Relaxed crystal structures

BaAl3Ge (I4mm), relaxed in r2SCAN+rVV10:
{"group": "I4mm", "cell": {"a": 4.562, "c": 10.962}, "sites": [["Ba", "2a", 0, 0, 0], ["Al", "4b", 0, 0.5, 0.2471], ["Al", "2a", 0, 0, 0.3723], ["Ge", "2a", 0, 0, 0.6173]]}

Li3CdGe (R3m), relaxed in r2SCAN+rVV10:
{"group": "R3m", "cell": {"a": 4.486, "c": 13.924}, "sites": [["Li", "3a", 0, 0, 0], ["Li", "3a", 0, 0, 0.4135], ["Li", "3a", 0, 0, 0.6057], ["Cd", "3a", 0, 0, 0.2052], ["Ge", "3a", 0, 0, 0.7975]]}

Li3AgGe (P63/mmc), relaxed in r2SCAN+rVV10:
{"group": "P6_3/mmc", "cell": {"a": 4.476, "c": 9.803}, "sites": [["Li", "2a", 0, 0, 0], ["Li", "4f", "1/3", "2/3", 0.6206], ["Ag", "2c", "1/3", "2/3", 0.25], ["Ge", "2b", 0, 0, 0.25]]}

Li3AgGe (P-6m2), relaxed in r2SCAN+rVV10:
{"group": "P-6m2", "cell": {"a": 4.463, "c": 5.322}, "sites": [["Ge", "1a", 0, 0, 0], ["Li", "1b", 0, 0, 0.5], ["Ag", "1c", "1/3", "2/3", 0], ["Li", "2i", "2/3", "1/3", 0.2162]]}

Li3AgGe (R-3m), relaxed in r2SCAN+rVV10:
{"group": "R-3m", "cell": {"a": 4.437, "c": 26.786}, "sites": [["Li", "3a", 0, 0, 0], ["Li", "3b", 0, 0, 0.5], ["Li", "6c", 0, 0, 0.205], ["Li", "6c", 0, 0, 0.2999], ["Ag", "6c", 0, 0, 0.0962], ["Ge", "6c", 0, 0, 0.4035]]}

Li3AgGe (P-6m2), relaxed in r2SCAN+rVV10:
{"group": "P-6m2", "cell": {"a": 4.451, "c": 18.358}, "sites": [["Ag", "1a", 0, 0, 0], ["Ge", "1e", "2/3", "1/3", 0], ["Li", "2h", "1/3", "2/3", 0.0691], ["Ag", "1b", 0, 0, 0.5], ["Ge", "1d", "1/3", "2/3", 0.5], ["Li", "2i", "2/3", "1/3", 0.4283], ["Li", "2g", 0, 0, 0.1764], ["Li", "2g", 0, 0, 0.3178], ["Ge", "2i", "2/3", "1/3", 0.2752], ["Ag", "2h", "1/3", "2/3", 0.2258], ["Li", "2i", "2/3", "1/3", 0.1375], ["Li", "2h", "1/3", "2/3", 0.3627]]}

Li3AgGe (P63mc), relaxed in r2SCAN+rVV10:
{"group": "P6_3mc", "cell": {"a": 4.447, "c": 18.354}, "sites": [["Ag", "2a", 0, 0, 0], ["Ge", "2b", "1/3", "2/3", 0.5073], ["Ag", "2b", "1/3", "2/3", 0.231], ["Ge", "2b", "1/3", "2/3", 0.7811], ["Li", "2a", 0, 0, 0.1797], ["Li", "2a", 0, 0, 0.3218], ["Li", "2b", "1/3", "2/3", 0.0718], ["Li", "2b", "1/3", "2/3", 0.931], ["Li", "2b", "1/3", "2/3", 0.6445], ["Li", "2b", "1/3", "2/3", 0.3691]]}

Li3PdGe (P63mc), relaxed in r2SCAN+rVV10:
{"group": "P6_3mc", "cell": {"a": 4.289, "c": 18.417}, "sites": [["Pd", "2a", 0, 0, 0], ["Ge", "2b", "1/3", "2/3", 0.5034], ["Pd", "2b", "1/3", "2/3", 0.2385], ["Ge", "2b", "1/3", "2/3", 0.7704], ["Li", "2a", 0, 0, 0.1847], ["Li", "2a", 0, 0, 0.3248], ["Li", "2b", "1/3", "2/3", 0.0735], ["Li", "2b", "1/3", "2/3", 0.9322], ["Li", "2b", "1/3", "2/3", 0.6374], ["Li", "2b", "1/3", "2/3", 0.3697]]}

Li3RhGe (R3m), relaxed in r2SCAN+rVV10:
{"group": "R3m", "cell": {"a": 4.173, "c": 13.737}, "sites": [["Li", "3a", 0, 0, 0], ["Li", "3a", 0, 0, 0.4047], ["Li", "3a", 0, 0, 0.6001], ["Rh", "3a", 0, 0, 0.1854], ["Ge", "3a", 0, 0, 0.8164]]}

Li3RhGe (R3m), relaxed in PBEsol:
{"group": "R3m", "cell": {"a": 4.162, "c": 13.726}, "sites": [["Li", "3a", 0, 0, 0], ["Li", "3a", 0, 0, 0.405], ["Li", "3a", 0, 0, 0.601], ["Rh", "3a", 0, 0, 0.1863], ["Ge", "3a", 0, 0, 0.8162]]}
